Relaxed structures from a DFT study of gaseous In(O2CH)3; name: tris(formato)indium

They can include metastable forms and fragments. An ion may have rearranged or come apart. Learned potentials proposed many of the starting structures.

The neutral form of In(O2CH)3 (3 C, 3 H, 1 In and 6 O atoms, singlet), relaxed in ωB97X-D3(BJ):
13
pbc="F F F"
In 0.001 0 0
O -1.015 1.658 1.023
C -1.645 0.823 1.732
O -1.462 -0.418 1.586
H -2.363 1.183 2.489
O -1.221 -0.318 -1.798
C -0.433 0.422 -2.454
O 0.569 0.953 -1.897
H -0.623 0.606 -3.525
O 1.928 -0.035 1.053
C 2.078 -1.245 0.721
O 1.201 -1.84 0.032
H 2.985 -1.789 1.037

The cation of In(O2CH)3 (3 C, 3 H, 1 In and 6 O atoms, charge +1, doublet), relaxed in ωB97X-D3(BJ):
13
pbc="F F F"
In -0.568 0.2 -0.225
O 1.501 0.638 0.249
C 2.374 -0.062 0.768
O 2.265 -1.26 1.199
H 3.417 0.311 0.926
O -0.295 -1.792 0.601
C -1.157 -1.514 1.491
O -1.694 -0.364 1.495
H -1.436 -2.258 2.254
O -0.857 0.31 -2.33
C -1.112 1.552 -2.225
O -1.084 2.093 -1.08
H -1.354 2.146 -3.121

The anion of In(O2CH)3 (3 C, 3 H, 1 In and 6 O atoms, charge -1, doublet), relaxed in ωB97X-D3(BJ):
13
pbc="F F F"
In 0.335 0.589 0.036
O -1.763 1.976 1.293
C -1.83 0.855 1.804
O -1.051 -0.13 1.559
H -2.628 0.639 2.557
O -1.048 0.105 -1.578
C -0.429 0.381 -2.664
O 0.706 0.856 -2.75
H -1.005 0.157 -3.595
O 2.401 -0.434 1.649
C 2.192 -1.353 0.853
O 1.341 -1.341 -0.103
H 2.78 -2.3 0.939
